Relaxed structures from a DFT study of a free-standing (001) film of 6 cation layers cut from tetragonal (P42/nmc) HfO2; indexed on a 3.6 × 3.6 × 5.2 Å cell, at -3% biaxial strain, bare

They can include metastable forms, forms that only their symmetry keeps from distorting, and reference structures, such as a clean host or a free molecule. Many lattices were held, and may come from another functional. Learned potentials proposed many of the starting structures, and made any amorphous part.

A bulk crystal (HfO2), relaxed in r2SCAN+rVV10 with the lattice of the film's plane held:
{"group": "P4_2/nmc", "origin": 2, "cell": {"a": 3.458, "c": 5.239}, "sites": [["Hf", "2a", 0.25, 0.75, 0.25], ["O", "4d", 0.25, 0.25, 0.0464]]}

A film (12 Hf and 24 O atoms), relaxed in r2SCAN+rVV10:
36
Lattice="4.8908 0 0 0 4.8908 0 0 0 29.2" pbc="T T F"
O 1.226 1.223 6.976
O 3.671 3.669 6.977
Hf 2.448 0.001 7.964
Hf 0.003 2.446 7.964
O 3.671 1.224 8.95
O 1.225 3.669 8.95
O 1.226 1.223 9.624
O 3.671 3.669 9.624
Hf 0.003 0 10.637
Hf 2.449 2.446 10.637
O 3.671 1.223 11.671
O 1.226 3.668 11.671
O 1.226 1.223 12.241
O 3.671 3.668 12.241
Hf 2.449 0.001 13.281
Hf 0.004 2.446 13.281
O 3.672 1.223 14.327
O 1.227 3.669 14.327
O 1.226 1.223 14.873
O 3.672 3.668 14.873
Hf 0.003 0.001 15.919
Hf 2.449 2.446 15.918
O 3.672 1.224 16.959
O 1.226 3.669 16.959
O 1.226 1.224 17.529
O 3.672 3.669 17.529
Hf 2.449 0.001 18.563
Hf 0.004 2.446 18.563
O 3.671 1.224 19.575
O 1.225 3.67 19.575
O 1.225 1.225 20.25
O 3.671 3.67 20.25
Hf 0.003 0.002 21.236
Hf 2.448 2.447 21.236
O 3.671 1.225 22.224
O 1.225 3.67 22.224
